Relaxed crystal structures

SrEuAs2 (P-62m), relaxed in r2SCAN+rVV10:
{"group": "P-62m", "cell": {"a": 8.052, "c": 6.251}, "sites": [["Sr", "3f", 0.3499, 0, 0], ["Eu", "3g", 0.6866, 0, 0.5], ["As", "2e", 0, 0, 0.2238], ["As", "4h", "1/3", "2/3", 0.293]]}

CaAgAs (P-62m), relaxed in r2SCAN+rVV10:
{"group": "P-62m", "cell": {"a": 7.163, "c": 4.262}, "sites": [["Ca", "3g", 0.5864, 0, 0.5], ["Ag", "3f", 0.2497, 0, 0], ["As", "2c", "1/3", "2/3", 0], ["As", "1b", 0, 0, 0.5]]}

K3CuZn2As3 (P-62m), relaxed in r2SCAN+rVV10:
{"group": "P-62m", "cell": {"a": 7.15, "c": 5.163}, "sites": [["K", "3f", 0.6748, 0, 0], ["Zn", "2d", "1/3", "2/3", 0.5], ["Cu", "1b", 0, 0, 0.5], ["As", "3g", 0.3272, 0, 0.5]]}

CrNiAs (P-62m), relaxed in r2SCAN+rVV10:
{"group": "P-62m", "cell": {"a": 6.18, "c": 3.624}, "sites": [["Cr", "3g", 0.5934, 0, 0.5], ["Ni", "3f", 0.2538, 0, 0], ["As", "2c", "1/3", "2/3", 0], ["As", "1b", 0, 0, 0.5]]}

CrNiAs (P-62m), relaxed in PBE:
{"group": "P-62m", "cell": {"a": 6.215, "c": 3.624}, "sites": [["Cr", "3g", 0.5954, 0, 0.5], ["Ni", "3f", 0.2553, 0, 0], ["As", "2c", "1/3", "2/3", 0], ["As", "1b", 0, 0, 0.5]]}

Pd2As (P-62m), relaxed in r2SCAN+rVV10:
{"group": "P-62m", "cell": {"a": 6.657, "c": 3.617}, "sites": [["Pd", "3g", 0.6058, 0, 0.5], ["Pd", "3f", 0.2654, 0, 0], ["As", "2c", "1/3", "2/3", 0], ["As", "1b", 0, 0, 0.5]]}

ScRuAs (P-62m), relaxed in r2SCAN+rVV10:
{"group": "P-62m", "cell": {"a": 6.676, "c": 3.733}, "sites": [["Sc", "3g", 0.5906, 0, 0.5], ["Ru", "3f", 0.2437, 0, 0], ["As", "2c", "1/3", "2/3", 0], ["As", "1b", 0, 0, 0.5]]}

Ba3Cu2ZnAs3 (P-62m), relaxed in PBE:
{"group": "P-62m", "cell": {"a": 7.521, "c": 4.788}, "sites": [["Ba", "3f", 0.6651, 0, 0], ["Cu", "2d", "1/3", "2/3", 0.5], ["Zn", "1b", 0, 0, 0.5], ["As", "3g", 0.3393, 0, 0.5]]}

K3AuZn2As3 (P-62m), relaxed in PBE:
{"group": "P-62m", "cell": {"a": 7.419, "c": 5.287}, "sites": [["K", "3f", 0.6771, 0, 0], ["Zn", "2d", "1/3", "2/3", 0.5], ["Au", "1b", 0, 0, 0.5], ["As", "3g", 0.3413, 0, 0.5]]}

TiCrAs (P-62m), relaxed in r2SCAN+rVV10:
{"group": "P-62m", "cell": {"a": 6.46, "c": 3.675}, "sites": [["Ti", "3g", 0.5848, 0, 0.5], ["Cr", "3f", 0.2477, 0, 0], ["As", "2c", "1/3", "2/3", 0], ["As", "1b", 0, 0, 0.5]]}

Cs2Zn3As3 (P-62m), relaxed in PBE:
{"group": "P-62m", "cell": {"a": 7.252, "c": 6.204}, "sites": [["Cs", "2c", "1/3", "2/3", 0], ["Zn", "3g", 0.3252, 0, 0.5], ["As", "3g", 0.6608, 0, 0.5]]}

Cs3AgZn2As3 (P-62m), relaxed in r2SCAN+rVV10:
{"group": "P-62m", "cell": {"a": 7.392, "c": 5.829}, "sites": [["Cs", "3f", 0.6776, 0, 0], ["Zn", "2d", "1/3", "2/3", 0.5], ["Ag", "1b", 0, 0, 0.5], ["As", "3g", 0.3458, 0, 0.5]]}

Sr3PtCu2As3 (P-62m), relaxed in r2SCAN+rVV10:
{"group": "P-62m", "cell": {"a": 7.279, "c": 4.418}, "sites": [["Sr", "3f", 0.6769, 0, 0], ["Cu", "2d", "1/3", "2/3", 0.5], ["Pt", "1b", 0, 0, 0.5], ["As", "3g", 0.3447, 0, 0.5]]}

KBa2Cu3As3 (P-62m), relaxed in PBE:
{"group": "P-62m", "cell": {"a": 7.34, "c": 4.879}, "sites": [["Ba", "2c", "1/3", "2/3", 0], ["K", "1a", 0, 0, 0], ["Cu", "3g", 0.3311, 0, 0.5], ["As", "3g", 0.6655, 0, 0.5]]}

KBa2Cu3As3 (P-62m), relaxed in r2SCAN+rVV10:
{"group": "P-62m", "cell": {"a": 7.24, "c": 4.824}, "sites": [["Ba", "2c", "1/3", "2/3", 0], ["K", "1a", 0, 0, 0], ["Cu", "3g", 0.3309, 0, 0.5], ["As", "3g", 0.6664, 0, 0.5]]}

NaSr2Cu3As3 (P-62m), relaxed in r2SCAN+rVV10:
{"group": "P-62m", "cell": {"a": 7.101, "c": 4.46}, "sites": [["Sr", "2c", "1/3", "2/3", 0], ["Na", "1a", 0, 0, 0], ["Cu", "3g", 0.3298, 0, 0.5], ["As", "3g", 0.6668, 0, 0.5]]}

NiPdAs (P-62m), relaxed in r2SCAN+rVV10:
{"group": "P-62m", "cell": {"a": 6.152, "c": 3.739}, "sites": [["Pd", "3g", 0.5873, 0, 0.5], ["Ni", "3f", 0.2488, 0, 0], ["As", "2c", "1/3", "2/3", 0], ["As", "1b", 0, 0, 0.5]]}

K2BaCu3As3 (P-62m), relaxed in r2SCAN+rVV10:
{"group": "P-62m", "cell": {"a": 7.072, "c": 5.019}, "sites": [["K", "2c", "1/3", "2/3", 0], ["Ba", "1a", 0, 0, 0], ["Cu", "3g", 0.3356, 0, 0.5], ["As", "3g", 0.6674, 0, 0.5]]}
